Relaxed point defects in AlZnNO (Pca21)

Each is one defect in a periodic cell, named by the atoms that it adds and removes. Nearby atoms may have rearranged, and its site needn't be the most stable one. Unless it was free, the lattice is the bulk crystal's, which may come from another functional.

Zn in place of one N atom (Al16N15O16Zn17, charge +3), loosely relaxed in r2SCAN:
64
Lattice="-5.4769 -6.3115 5.0969 5.4769 -6.3115 5.0969 -5.4769 6.3115 5.0969" pbc="T T T"
O 0.373 -2.288 2.077
Al -0.602 -1.018 2.799
N -3.267 0.67 4.42
O -0.36 -4.035 4.59
O -3.101 -2.281 4.582
N -0.523 -0.736 4.58
Al 0.476 -5.566 5.097
Zn -2.308 -4.018 5.108
Zn 3.149 -4.031 5.087
Zn -5.063 -2.279 5.096
Al -5.007 0.73 5.093
Zn -2.457 2.289 5.079
Zn -5.046 4.056 5.112
Zn 0.473 -2.357 5.159
Al -2.315 -0.75 5.153
Zn -5.497 -5.575 6.295
N -2.236 -6.983 6.958
N 3.329 -6.979 6.978
N 0.549 -5.619 6.962
N -2.237 -0.703 7.003
N -4.937 0.668 6.958
O 0.394 -8.548 7.119
O -2.435 2.284 7.125
O -2.386 -4.04 7.154
O 3.149 -4.041 7.173
O -5.098 -2.309 7.168
O 0.381 -2.312 7.179
Zn 2.312 -8.597 7.649
Al -0.465 -7.028 7.636
Al -0.537 -0.862 7.614
Al -5.918 -0.754 7.644
Zn -3.148 -8.57 7.662
Al -3.115 -5.559 7.728
Al 2.268 -5.563 7.66
Zn -0.394 -4.07 7.666
Zn -3.165 -2.293 7.658
Al -3.229 0.735 7.67
Zn -5.847 2.23 7.656
Zn -5.979 -3.859 7.918
N -8.652 0.729 9.416
N -0.521 -7.015 9.495
N -6.003 -0.69 9.51
N -0.488 -0.62 9.547
N -3.258 0.698 9.534
N -3.282 -5.629 9.567
O -3.09 -8.606 9.683
O -0.333 -4.016 9.695
O -3.055 -2.27 9.697
O -8.587 -2.249 9.685
O -0.313 -10.418 9.848
O -5.837 -4.042 9.887
Al -2.234 -7.093 10.176
Zn -2.273 -4.021 10.158
Zn -4.986 -2.194 10.172
Al -7.74 -0.721 10.175
Al -2.264 -0.725 10.187
Al -4.989 -5.605 10.276
N -2.161 -7.055 12.025
N -4.929 -5.6 12.249
O -2.315 -3.985 12.18
Zn -6.007 -3.898 12.301
Al -2.994 -5.56 12.641
Zn -3.143 -8.581 12.747
Al -4.942 -5.449 14.167

Zn in place of one N atom (Al16N15O16Zn17, charge +5), loosely relaxed in r2SCAN:
64
Lattice="-5.4769 -6.3115 5.0969 5.4769 -6.3115 5.0969 -5.4769 6.3115 5.0969" pbc="T T T"
Zn -0.121 -0.86 1.168
O 0.274 -2.183 2.474
Al -1.119 -1.45 3.356
O -2.632 -2.145 4.291
N -3.246 0.726 4.42
O -0.324 -3.986 4.618
N -0.5 -0.666 4.874
Al 0.484 -5.543 5.092
Zn -2.289 -3.97 5.053
Zn 3.19 -4.027 5.091
Zn -5.22 -2.256 5.107
Al -4.994 0.762 5.063
Zn -2.385 2.317 5.13
Zn 0.576 -2.331 5.21
Al -2.342 -0.617 5.298
N -4.924 0.706 6.923
N -2.245 -6.985 6.951
N 3.418 -6.997 6.983
N 0.59 -5.649 6.95
O 0.322 -8.558 7.067
O -2.388 -3.981 7.1
O 3.159 -4.041 7.126
O -5.1 -2.291 7.102
N -2.294 -0.679 7.109
O -2.471 2.341 7.135
O 0.424 -2.296 7.277
Zn 2.186 -8.627 7.422
Al -0.507 -0.766 7.43
Zn -0.385 -4.093 7.527
Al -0.446 -7.037 7.613
Al -5.904 -0.695 7.627
Zn -5.834 2.217 7.647
Zn -3.174 -8.537 7.729
Al 2.317 -5.562 7.653
Zn -3.187 -2.282 7.715
Al -3.253 0.802 7.696
Al -2.853 -5.514 7.795
Zn -6.093 -3.719 7.899
N -0.516 -6.975 9.47
N -3.279 -5.572 9.547
Zn 0.534 -2.399 9.504
N -0.51 -0.675 9.489
N -5.997 -0.647 9.483
N -8.672 0.759 9.488
N -3.265 0.753 9.541
O -0.359 -10.285 9.622
O -0.383 -4.054 9.601
O -8.506 -2.238 9.618
O -3.034 -8.569 9.736
O -3.108 -2.254 9.739
O -5.825 -4.018 9.773
Zn -5.071 -2.198 10.148
Al -2.33 -0.691 10.131
Al -2.23 -7.03 10.19
Zn -2.272 -3.977 10.193
Al -7.722 -0.694 10.164
Al -4.963 -5.501 10.321
N -2.149 -6.964 12.028
O -2.294 -3.972 12.194
N -4.92 -5.519 12.298
Zn -6.06 -3.88 12.588
Zn -3.032 -8.549 12.65
Al -3.039 -5.516 12.701
Al -4.973 -5.442 14.346

Zn in place of one N atom (Al16N15O16Zn17, charge -1), loosely relaxed in r2SCAN:
64
Lattice="-5.4769 -6.3115 5.0969 5.4769 -6.3115 5.0969 -5.4769 6.3115 5.0969" pbc="T T T"
O 0.369 -2.354 2.063
Al -0.403 -0.868 2.703
N -3.27 0.643 4.402
N -0.528 -0.784 4.535
O -0.373 -4.069 4.611
O -3.09 -2.316 4.585
Al 0.503 -5.58 5.109
Zn -2.36 -4.079 5.12
Zn -5.095 -2.397 5.109
Zn 0.488 -2.362 5.12
Al -2.296 -0.782 5.113
Al -4.998 0.711 5.093
Zn -2.418 2.252 5.091
Zn -5.064 4.063 5.113
Zn 3.343 -4.081 5.151
Zn -5.31 -5.165 6.8
N -2.157 -7.062 6.959
N 3.389 -6.957 6.975
N 0.535 -5.66 6.965
N -2.257 -0.71 6.96
N -4.943 0.733 6.957
O 0.498 -8.509 7.095
O 2.8 -3.936 7.113
O 0.292 -2.345 7.116
O -5.044 -2.122 7.129
O -2.46 2.253 7.092
O -2.421 -4.129 7.168
Al -0.513 -0.804 7.541
Al 2.279 -5.555 7.635
Zn -0.415 -4.099 7.646
Al -5.924 -0.673 7.635
Zn -3.126 -8.627 7.659
Zn 2.385 -8.561 7.653
Al -0.425 -7.083 7.655
Al -3.191 -5.708 7.719
Zn -3.155 -2.326 7.652
Al -3.22 0.731 7.662
Zn -5.912 2.243 7.676
Zn -6.194 -3.616 8.02
O -0.381 -10.242 9.202
N -0.521 -0.753 9.387
N -8.668 0.67 9.394
N -0.501 -7.037 9.516
N -5.994 -0.683 9.499
N -3.238 0.691 9.531
N -3.223 -5.654 9.577
Al 0.451 -11.8 9.665
O -3.062 -8.629 9.685
O -0.325 -4.044 9.681
O -8.585 -2.266 9.691
O -3.027 -2.268 9.703
O -5.866 -3.97 10.145
Al -2.221 -7.109 10.196
Al -4.999 -5.596 10.165
Zn -2.28 -4.041 10.162
Zn -4.961 -2.191 10.189
Al -7.733 -0.739 10.181
Al -2.188 -0.713 10.185
N -2.166 -7.029 12.044
N -4.903 -5.715 12.069
O -2.36 -4.013 12.195
Zn -5.899 -3.987 12.346
Al -3.15 -5.582 12.641
Zn -3.258 -8.498 12.74

Zn in place of one N atom (Al16N15O16Zn17, charge -3), loosely relaxed in r2SCAN:
64
Lattice="-5.4769 -6.3115 5.0969 5.4769 -6.3115 5.0969 -5.4769 6.3115 5.0969" pbc="T T T"
O 0.357 -2.261 2.05
Al -0.447 -0.658 2.503
N -0.522 -0.714 4.397
N -3.262 0.627 4.398
O -3.073 -2.322 4.538
O -0.292 -4.039 4.594
Zn 0.441 -2.306 5.019
Al 0.486 -5.545 5.122
Al -2.267 -0.809 5.054
Al -4.977 0.667 5.122
Zn -2.435 2.243 5.087
Zn -5.06 4.076 5.129
Zn 3.294 -4.107 5.159
Zn -5.125 -2.552 5.243
Zn -3.027 -4.126 5.455
Zn -4.936 -5.01 6.797
N 3.281 -7.049 6.936
N -2.269 -0.722 6.909
N -2.123 -7.037 6.999
N 0.572 -5.709 6.973
O 0.399 -2.266 7.043
N -4.961 0.762 6.98
O 0.454 -8.576 7.077
O -2.498 2.267 7.083
O 2.768 -3.961 7.15
O -5.106 -2.064 7.291
O -2.02 -4.014 7.441
Al -0.519 -0.802 7.487
Al 2.29 -5.619 7.629
Zn -3.18 -2.395 7.611
Al -3.23 0.717 7.646
Zn -3.152 -8.576 7.655
Zn 2.363 -8.63 7.651
Al -0.393 -7.125 7.675
Zn -0.133 -4.039 7.665
Al -5.962 -0.61 7.699
Zn -5.917 2.313 7.72
Al -2.965 -5.53 7.773
Zn -6.23 -3.707 7.927
O -0.483 -10.37 9.181
N -0.59 -0.827 9.33
N -8.756 0.594 9.327
N -0.452 -7.115 9.55
N -6.032 -0.627 9.55
N -3.258 0.662 9.513
N -3.154 -5.668 9.619
Al 0.363 -11.902 9.735
O -3.052 -8.632 9.68
O -0.231 -4.06 9.729
O -8.572 -2.259 9.722
O -3.084 -2.294 9.696
O -5.9 -3.962 10.045
Al -4.972 -5.568 10.069
Zn -2.217 -4.017 10.125
Al -2.188 -7.136 10.207
Zn -5.011 -2.182 10.152
Al -2.246 -0.759 10.166
Al -7.76 -0.693 10.216
N -2.161 -7.02 12.044
N -4.93 -5.71 11.97
O -2.352 -4.044 12.164
Zn -5.929 -4.031 12.336
Al -3.191 -5.585 12.602
Zn -3.207 -8.474 12.771

Zn in place of one N atom (Al16N15O16Zn17, charge +2, atomic moments summing to 0.6 μB), loosely relaxed in r2SCAN:
64
Lattice="-5.4769 -6.3115 5.0969 5.4769 -6.3115 5.0969 -5.4769 6.3115 5.0969" pbc="T T T"
O 0.381 -2.296 2.06
Al -0.489 -0.862 2.653
N -3.278 0.667 4.401
N -0.512 -0.702 4.489
O -0.364 -4.049 4.58
O -3.095 -2.298 4.567
Al 0.483 -5.574 5.09
Zn 3.152 -4.052 5.124
Zn -2.316 -4.039 5.099
Zn -5.05 -2.291 5.1
Zn 0.458 -2.333 5.063
Al -2.299 -0.756 5.087
Al -5.01 0.726 5.089
Zn -2.476 2.268 5.12
Zn -5.064 4.043 5.112
Zn -5.223 -5.154 6.525
N -2.273 -0.722 6.935
N -2.175 -7.028 6.972
N 3.34 -6.961 6.955
N 0.549 -5.646 6.952
N -4.943 0.702 6.954
O 0.356 -2.34 7.075
O 0.431 -8.569 7.168
O -2.393 -4.073 7.151
O 3.027 -3.981 7.165
O -5.11 -2.234 7.153
O -2.42 2.267 7.154
Al -0.573 -0.907 7.539
Zn 2.372 -8.571 7.639
Al 2.274 -5.556 7.639
Zn -0.385 -4.08 7.638
Al -5.93 -0.71 7.641
Zn -5.867 2.258 7.647
Zn -3.144 -8.587 7.654
Al -0.432 -7.057 7.655
Al -3.095 -5.621 7.73
Zn -3.188 -2.31 7.654
Al -3.228 0.719 7.656
Zn -6.111 -3.713 8.062
N -0.551 -0.776 9.4
N -8.654 0.696 9.425
N -0.52 -7.028 9.512
N -6.004 -0.697 9.509
N -3.251 0.682 9.521
N -3.278 -5.641 9.573
O -3.074 -8.616 9.677
O -0.343 -4.04 9.668
O -8.59 -2.264 9.692
O -3.077 -2.28 9.697
O -0.277 -10.484 9.914
O -5.869 -4.005 10.06
Zn -2.28 -4.025 10.15
Al -2.237 -7.099 10.191
Zn -4.979 -2.178 10.222
Al -7.736 -0.74 10.193
Al -2.236 -0.74 10.173
Al -4.997 -5.594 10.274
N -2.175 -7.036 12.037
O -2.333 -3.995 12.176
N -4.94 -5.649 12.269
Zn -5.968 -3.937 12.327
Zn -3.205 -8.541 12.744
Al -3.043 -5.555 12.655
Al -4.979 -5.61 14.278

Zn in place of one N atom (Al16N15O16Zn17, charge +4, atomic moments summing to 0.6 μB), loosely relaxed in r2SCAN:
64
Lattice="-5.4769 -6.3115 5.0969 5.4769 -6.3115 5.0969 -5.4769 6.3115 5.0969" pbc="T T T"
Zn -0.172 -0.094 1.431
O 0.242 -2.202 2.139
Al -1.092 -1.57 3.202
O -2.609 -2.179 4.253
N -3.239 0.705 4.424
O -0.288 -3.967 4.552
N -0.464 -0.677 4.649
Al 0.49 -5.539 5.083
Zn -2.241 -3.974 5.073
Zn 3.165 -4.021 5.087
Zn -5.2 -2.246 5.116
Al -4.978 0.743 5.075
Zn -2.372 2.32 5.081
Zn -5.014 3.99 5.062
Zn 0.556 -2.291 5.239
Al -2.253 -0.634 5.226
N -4.913 0.638 6.933
O 0.283 -8.545 7.042
N -2.27 -6.969 6.957
N 3.356 -6.988 6.979
N 0.558 -5.611 6.951
O -2.369 -3.991 7.109
O 3.168 -4.047 7.137
O -5.091 -2.336 7.11
N -2.219 -0.691 7.058
O -2.483 2.325 7.113
O 0.415 -2.286 7.237
Zn 2.135 -8.643 7.422
Al -0.483 -7.01 7.605
Zn -0.362 -4.046 7.648
Al -5.919 -0.757 7.635
Al -0.482 -0.803 7.622
Zn -5.822 2.169 7.612
Zn -3.224 -8.539 7.681
Al 2.285 -5.554 7.66
Al -3.015 -5.51 7.742
Zn -3.163 -2.275 7.677
Al -3.225 0.764 7.675
Zn -5.942 -3.973 7.764
N -0.512 -6.979 9.468
N -6.005 -0.652 9.493
N -3.248 0.72 9.531
N -8.635 0.779 9.457
O -0.36 -10.26 9.589
N -3.263 -5.578 9.554
N -0.478 -0.636 9.601
O -3.057 -8.575 9.687
O -5.825 -4.043 9.741
O -0.333 -4.024 9.683
O -3.095 -2.263 9.713
O -8.573 -2.228 9.691
Zn -5.082 -2.233 10.102
Al -2.235 -7.049 10.177
Zn -2.259 -3.995 10.159
Al -7.735 -0.693 10.175
Al -2.301 -0.72 10.163
Al -4.968 -5.54 10.292
N -2.164 -7.018 12.029
O -2.3 -3.976 12.176
N -4.928 -5.554 12.287
Zn -6.067 -3.9 12.562
Al -3.038 -5.538 12.672
Zn -3.088 -8.578 12.758
Al -4.941 -5.417 14.369

Zn in place of one N atom (Al16N15O16Zn17, charge -2, atomic moments summing to 0.6 μB), loosely relaxed in r2SCAN:
64
Lattice="-5.4769 -6.3115 5.0969 5.4769 -6.3115 5.0969 -5.4769 6.3115 5.0969" pbc="T T T"
O 0.347 -2.266 2.056
Al -0.441 -0.681 2.572
N -0.521 -0.717 4.446
N -3.265 0.641 4.399
O -3.077 -2.305 4.55
O -0.327 -4.051 4.61
Al 0.478 -5.558 5.117
Zn 3.233 -4.073 5.125
Zn 0.421 -2.327 5.053
Al -2.274 -0.79 5.074
Al -4.987 0.68 5.109
Zn -2.424 2.248 5.09
Zn -5.066 4.071 5.129
Zn -5.1 -2.519 5.23
Zn -2.926 -4.118 5.403
Zn -4.95 -5.018 6.766
N 3.306 -7.013 6.947
N -2.257 -0.71 6.931
N -2.113 -7.071 6.982
N 0.558 -5.705 6.972
N -4.96 0.753 6.97
O 0.474 -8.583 7.086
O 2.764 -3.951 7.113
O 0.362 -2.278 7.081
O -2.481 2.266 7.086
O -5.08 -2.104 7.277
O -2.131 -4.052 7.354
Al -0.517 -0.795 7.525
Zn -3.171 -8.59 7.644
Al 2.281 -5.599 7.628
Zn -0.216 -4.058 7.646
Zn -3.159 -2.352 7.637
Al -3.233 0.724 7.649
Zn 2.388 -8.608 7.652
Al -0.387 -7.131 7.673
Al -5.945 -0.641 7.683
Zn -5.911 2.297 7.727
Al -2.993 -5.617 7.751
Zn -6.262 -3.737 7.921
O -0.5 -10.349 9.232
N -8.686 0.602 9.319
N -0.558 -0.769 9.38
N -0.462 -7.108 9.543
N -6.011 -0.658 9.536
N -3.263 0.667 9.514
Al 0.445 -11.849 9.639
N -3.186 -5.663 9.601
O -3.083 -8.616 9.668
O -0.265 -4.054 9.702
O -8.58 -2.267 9.712
O -3.056 -2.287 9.696
O -5.878 -3.979 10.027
Al -4.98 -5.581 10.14
Zn -2.232 -4.027 10.132
Al -2.199 -7.133 10.195
Zn -4.992 -2.198 10.159
Al -7.735 -0.722 10.199
Al -2.235 -0.739 10.177
N -2.154 -7.035 12.03
N -4.921 -5.689 12.041
O -2.343 -4.031 12.158
Zn -5.937 -4.005 12.368
Al -3.147 -5.583 12.596
Zn -3.224 -8.478 12.765

Al in place of one O atom (Al17N16O15Zn16, charge +1), loosely relaxed in r2SCAN:
64
Lattice="-5.4769 -6.3115 5.0969 5.4769 -6.3115 5.0969 -5.4769 6.3115 5.0969" pbc="T T T"
O 0.368 -2.243 2.006
Al -0.466 -0.722 2.524
N -3.255 0.708 4.342
N -0.495 -0.634 4.386
O -0.34 -4.051 4.552
O -3.012 -2.251 4.551
Zn 3.012 -4.01 4.775
Al -4.936 -5.603 5.019
Al 0.475 -5.594 5.043
Al -4.988 0.792 5.04
Zn -2.298 -4.005 5.109
Zn 0.401 -2.256 5.06
Al -2.221 -0.701 5.059
Zn -2.373 2.239 5.143
Zn -5.047 4.039 5.059
Zn -4.899 -2.089 5.33
O 3.001 -4.157 6.826
Al -6.117 -4.128 6.828
N 3.283 -7.025 6.907
N 0.495 -5.666 6.909
N -4.969 -5.594 6.918
N -2.16 -0.671 6.916
N -4.912 0.792 6.907
N -2.202 -6.968 6.951
O -2.387 -3.989 7.128
O 0.41 -2.308 7.096
O -2.378 2.301 7.2
O 0.41 -8.564 7.323
Zn -3.376 -2.221 7.435
Al -5.88 -0.659 7.5
Zn -3.172 -8.534 7.589
Al 2.232 -5.621 7.557
Al -3.226 -5.521 7.623
Zn -0.423 -4.04 7.574
Al -0.446 -0.787 7.619
Al -3.189 0.716 7.595
Zn -5.886 2.328 7.61
Zn 2.416 -8.604 7.681
Al -0.491 -7.039 7.697
Zn -6.16 -2.821 8.701
N -5.961 -0.814 9.449
N -3.291 0.622 9.442
N -0.514 -6.972 9.545
N -3.263 -5.588 9.487
N -0.488 -0.686 9.476
N -8.675 0.713 9.497
O -3.123 -8.527 9.626
O -0.339 -4.003 9.619
O -3.052 -2.261 9.592
O -8.546 -2.276 9.674
O -0.391 -10.291 10.075
Zn -2.289 -4.012 10.115
Al -2.214 -0.742 10.125
Al -2.26 -7.02 10.16
Al -4.955 -5.567 10.24
Al -7.724 -0.731 10.187
O -5.768 -3.937 10.276
Zn -4.748 -2.111 10.513
N -2.166 -7.002 12.024
N -4.877 -5.691 12.119
O -2.354 -4.036 12.181
Zn -5.864 -4.049 12.471
Zn -3.098 -8.636 12.657
Al -3.148 -5.575 12.729

Al in place of one O atom (Al17N16O15Zn16, charge +3), loosely relaxed in r2SCAN:
64
Lattice="-5.4769 -6.3115 5.0969 5.4769 -6.3115 5.0969 -5.4769 6.3115 5.0969" pbc="T T T"
O 0.352 -2.272 2.054
Al -0.459 -0.707 2.557
Zn 3.056 -4.168 4.238
N -0.473 -0.705 4.42
N -3.234 0.699 4.415
O -3.047 -2.292 4.544
O -0.322 -4.026 4.592
Al -2.217 -0.751 5.047
Zn -2.275 2.267 5.026
Al 0.461 -5.574 5.117
Al -5.05 -5.513 5.142
Zn -2.284 -4.053 5.067
Zn 0.428 -2.284 5.135
Al -4.982 0.773 5.056
Zn -5.176 4.075 5.118
Zn -4.829 -2.154 5.237
N -2.233 -0.766 6.913
N -5.005 0.667 6.918
N -2.163 -6.991 7.021
N 3.289 -6.979 6.961
N -4.923 -5.582 6.999
N 0.569 -5.611 6.978
O 0.403 -8.592 7.148
O -2.361 -4.038 7.109
O 3.144 -3.903 7.247
O 0.317 -2.276 7.165
O -2.382 2.229 7.227
Zn -3.191 -8.571 7.372
Al -3.281 0.604 7.534
Zn 2.385 -8.599 7.602
Al -3.183 -5.557 7.639
Al 2.316 -5.527 7.629
Zn -0.427 -4.058 7.632
Zn -3.162 -2.328 7.639
Al -0.411 -7.06 7.663
Al -5.981 -0.671 7.703
Al -0.519 -0.74 7.65
Zn -5.883 2.28 7.659
Zn -5.526 -3.879 7.756
N -3.365 0.547 9.41
N -0.486 -7.03 9.548
N -3.266 -5.561 9.506
N -6.049 -0.687 9.531
N -0.558 -0.62 9.512
N -8.781 0.696 9.519
O -5.797 -4.009 9.739
O -0.353 -4.016 9.674
O -3.098 -2.29 9.673
O -0.536 -10.19 9.938
O -2.902 -8.655 9.898
O -8.614 -2.27 9.867
Al -2.248 -6.921 10.094
Al -4.989 -5.579 10.193
Zn -2.295 -4.003 10.204
Zn -5.031 -2.227 10.208
Al -7.762 -0.702 10.249
Al -2.282 -0.744 10.195
Al -1.64 -9.063 11.21
N -2.193 -7.223 12.021
N -4.941 -5.659 12.064
O -2.357 -4.103 12.237
Zn -5.804 -4.019 12.595
Al -3.221 -5.604 12.752
Zn -3.391 -8.546 13.032

Al in place of one O atom (Al17N16O15Zn16, charge +5), loosely relaxed in r2SCAN:
64
Lattice="-5.4769 -6.3115 5.0969 5.4769 -6.3115 5.0969 -5.4769 6.3115 5.0969" pbc="T T T"
O 0.37 -2.295 2.034
O -2.335 2.393 2.253
Al -0.448 -0.788 2.564
Zn 3.225 -4.202 4.16
N -0.475 -0.708 4.421
N -3.244 0.675 4.426
O -3.012 -2.314 4.501
O -0.325 -4.017 4.588
Zn -4.887 -2.204 4.597
Al -2.224 -0.77 5.049
Al -4.994 0.771 5.046
Al 0.499 -5.53 5.112
Zn -2.266 -4.04 5.092
Zn 0.426 -2.291 5.137
Zn -2.401 2.278 5.077
Zn -5.185 4.094 5.114
Al -5.04 -5.49 5.195
N -2.209 -0.742 6.912
N -5 0.691 6.907
N -2.187 -6.974 7.02
N 3.307 -6.964 6.97
N -4.915 -5.634 7.032
N 0.573 -5.588 6.955
O -2.349 -4.05 7.119
O 0.419 -8.561 7.167
O 0.324 -2.249 7.172
O -2.382 2.236 7.219
Zn -3.19 -8.551 7.419
Zn 2.45 -8.613 7.54
Al -3.288 0.595 7.541
Al -0.439 -7.002 7.596
Zn -0.389 -4.047 7.64
Al 2.276 -5.571 7.653
Al -3.184 -5.543 7.669
Al -0.497 -0.702 7.665
Zn -5.85 2.315 7.676
Zn -2.805 -2.33 7.756
Al -6.078 -0.454 7.757
Zn -5.964 -4.396 7.975
N -3.329 0.583 9.412
N -0.507 -6.977 9.474
N -3.259 -5.567 9.531
N -6.039 -0.665 9.544
N -0.547 -0.574 9.523
N -8.785 0.72 9.542
O -0.34 -3.998 9.667
O -3.064 -2.289 9.709
O -2.934 -8.685 9.837
O -5.839 -4.016 9.865
O -8.619 -2.243 9.887
Al -2.24 -6.953 10.052
Zn -4.995 -2.203 10.141
O -0.535 -10.082 10.239
Al -4.96 -5.627 10.217
Zn -2.26 -4.034 10.215
Al -2.266 -0.71 10.213
Al -7.77 -0.686 10.27
Al -1.811 -9.115 11.203
N -2.105 -7.356 11.984
N -4.93 -5.648 12.07
O -2.323 -4.123 12.238
Zn -5.848 -3.984 12.256
Al -3.277 -5.512 12.801
Zn -3.42 -8.486 13.087

Al in place of one O atom (Al17N16O15Zn16, charge -1), loosely relaxed in r2SCAN:
64
Lattice="-5.4769 -6.3115 5.0969 5.4769 -6.3115 5.0969 -5.4769 6.3115 5.0969" pbc="T T T"
O 0.364 -2.185 2.023
Al -0.42 -0.58 2.532
N -0.495 -0.637 4.392
N -3.288 0.668 4.4
O -0.302 -4.039 4.542
O -3.017 -2.255 4.472
Al -4.961 -5.508 5.012
Zn 0.378 -2.262 5.023
Al 0.492 -5.595 5.077
Zn -2.289 -3.989 5.061
Zn 3.196 -4.025 5.082
Zn -5.071 -2.261 5.13
Al -2.241 -0.745 5.061
Al -5.014 0.68 5.075
Zn -5.041 4.044 5.069
Zn -2.525 2.168 5.347
N -2.216 -7.033 6.933
N 0.503 -5.692 6.928
N -4.87 -5.422 6.914
N -2.174 -0.662 6.943
N -4.945 0.63 6.947
N 3.338 -6.883 6.99
O 0.433 -8.583 7.074
O -2.186 -4.085 7.081
O 2.704 -3.973 7.058
O 0.254 -2.261 7.092
Al -5.026 -3.498 7.17
O -2.475 2.28 7.27
Zn 2.372 -8.534 7.532
Al -0.461 -7.12 7.575
Al 2.202 -5.575 7.625
Al -3.117 -5.538 7.614
Zn -0.309 -4.077 7.634
Al -5.968 -0.834 7.588
Zn -5.839 2.282 7.604
Zn -3.177 -8.55 7.678
Zn -3.093 -2.267 7.688
Al -0.471 -0.702 7.651
Al -3.23 0.681 7.688
Zn -6.904 -3.248 8.426
N -0.543 -7.007 9.435
O -0.395 -10.382 9.504
N -3.269 -5.592 9.481
N -5.991 -0.686 9.468
N -0.463 -0.665 9.519
N -8.687 0.706 9.501
N -3.247 0.668 9.533
O -8.51 -2.313 9.623
O -3.119 -8.56 9.704
O -0.29 -4.047 9.697
Zn -4.887 -2.349 9.808
O -2.871 -2.261 9.885
Al -2.253 -7.025 10.137
Al -4.993 -5.553 10.233
O -6.008 -4.069 10.155
Zn -2.266 -4.059 10.18
Al -7.71 -0.743 10.165
Al -2.179 -0.679 10.243
N -2.207 -6.925 11.996
N -4.873 -5.664 12.089
O -2.31 -4.014 12.232
Zn -3.327 -8.421 12.471
Zn -5.859 -4.004 12.562
Al -3.161 -5.52 12.742

Al in place of one O atom (Al17N16O15Zn16, charge -3), loosely relaxed in r2SCAN:
64
Lattice="-5.4769 -6.3115 5.0969 5.4769 -6.3115 5.0969 -5.4769 6.3115 5.0969" pbc="T T T"
O 0.248 -2.217 2.054
Al -0.442 -0.567 2.548
O -2.91 2.492 2.813
O -2.942 -2.305 4.404
N -0.513 -0.642 4.401
N -3.341 0.555 4.507
O -0.31 -4.051 4.58
Zn 3.203 -4.027 4.791
Zn -2.397 2.263 4.94
Al -4.951 -5.474 5.012
Al 0.503 -5.605 5.078
Zn -2.304 -4.017 5.076
Zn 0.394 -2.264 5.06
Al -2.245 -0.792 5.067
Al -5.052 0.623 5.121
Zn -5.021 -2.368 5.172
Zn -5.222 4.042 5.168
Al -7.205 -3.094 6.817
N 0.558 -5.667 6.938
N -4.856 -5.5 6.906
N -2.189 -0.682 6.93
O 0.453 -8.542 7.036
N -2.168 -6.967 6.991
N 3.316 -6.806 6.995
N -5.032 0.58 6.977
O -2.166 -4.092 7.091
O 0.205 -2.262 7.122
O -2.505 2.26 7.122
Zn -5.079 -3.44 7.438
Zn -3.206 -8.558 7.459
Zn 2.378 -8.539 7.474
Al -0.426 -7.107 7.605
Al -3.143 -5.51 7.639
Zn -3.135 -2.277 7.596
Al -3.262 0.691 7.57
Zn -0.306 -4.089 7.656
Al -5.921 -0.951 7.666
Al -0.519 -0.691 7.651
Zn -5.863 2.241 7.658
Al 2.197 -5.552 7.756
O -0.209 -10.381 9.284
O -3.267 -8.479 9.432
N -3.288 0.642 9.417
N -0.562 -7.062 9.467
N -3.255 -5.607 9.512
N -6.016 -0.684 9.517
N -0.498 -0.633 9.515
N -8.67 0.675 9.478
O -0.308 -4.086 9.712
Zn -4.957 -2.411 9.731
O -8.693 -2.17 9.943
O -2.874 -2.244 9.977
Al -2.305 -7.12 10.087
Al -4.987 -5.581 10.229
O -5.935 -4.08 10.234
Zn -2.302 -4.052 10.158
Al -2.219 -0.629 10.24
Al -7.697 -0.699 10.255
N -2.242 -7.215 12.022
N -4.832 -5.762 12.069
O -2.315 -4.101 12.214
Zn -5.848 -4.012 12.397
Al -3.135 -5.616 12.719
Zn -3.583 -8.276 13.113

Al in place of one O atom (Al17N16O15Zn16, charge +2, atomic moments summing to 0.6 μB), loosely relaxed in r2SCAN:
64
Lattice="-5.4769 -6.3115 5.0969 5.4769 -6.3115 5.0969 -5.4769 6.3115 5.0969" pbc="T T T"
O 0.37 -2.25 2.004
Al -0.471 -0.742 2.535
N -0.512 -0.64 4.394
N -3.255 0.712 4.365
O -0.344 -4.052 4.556
O -3.033 -2.269 4.578
Zn 2.992 -4.001 4.815
Al -4.931 -5.642 5.015
Al -4.987 0.801 5.049
Al 0.483 -5.58 5.057
Zn -2.292 -4.035 5.102
Zn 0.393 -2.253 5.065
Zn -4.94 -2.153 5.094
Al -2.237 -0.706 5.07
Zn -2.333 2.27 5.088
Zn -5.047 4.027 5.054
Al -6.095 -4.187 6.793
N -2.201 -6.979 6.945
N 3.279 -7.02 6.921
N 0.506 -5.662 6.92
N -4.968 -5.628 6.917
O 3.059 -4.131 6.927
N -2.196 -0.691 6.93
N -4.919 0.793 6.914
O -2.391 -4.01 7.121
O 0.397 -2.304 7.095
O -2.381 2.296 7.175
O 0.393 -8.573 7.374
Zn -3.279 -2.253 7.516
Zn -3.172 -8.546 7.588
Al 2.237 -5.621 7.589
Al -3.226 -5.541 7.624
Zn -0.422 -4.038 7.583
Al -0.462 -0.785 7.612
Al -5.975 -0.531 7.553
Al -3.194 0.725 7.601
Zn -5.89 2.348 7.616
Zn 2.439 -8.609 7.69
Al -0.504 -7.022 7.705
Zn -5.769 -2.726 8.546
N -3.272 -5.594 9.486
N -5.958 -0.808 9.459
N -0.498 -0.699 9.468
N -3.282 0.636 9.457
N -8.681 0.693 9.489
O -3.125 -8.533 9.635
N -0.532 -6.961 9.56
O -0.353 -4.008 9.623
O -8.552 -2.286 9.647
O -3.069 -2.263 9.639
O -0.381 -10.304 10.074
Zn -2.297 -4.026 10.129
O -5.768 -3.902 10.124
Al -2.214 -0.74 10.141
Al -2.283 -7.02 10.169
Al -4.974 -5.551 10.21
Al -7.728 -0.759 10.181
Zn -4.756 -2.075 10.59
N -2.208 -7.001 12.035
N -4.92 -5.667 12.092
O -2.363 -4.041 12.191
Zn -5.898 -4.044 12.46
Zn -3.125 -8.624 12.688
Al -3.195 -5.563 12.724
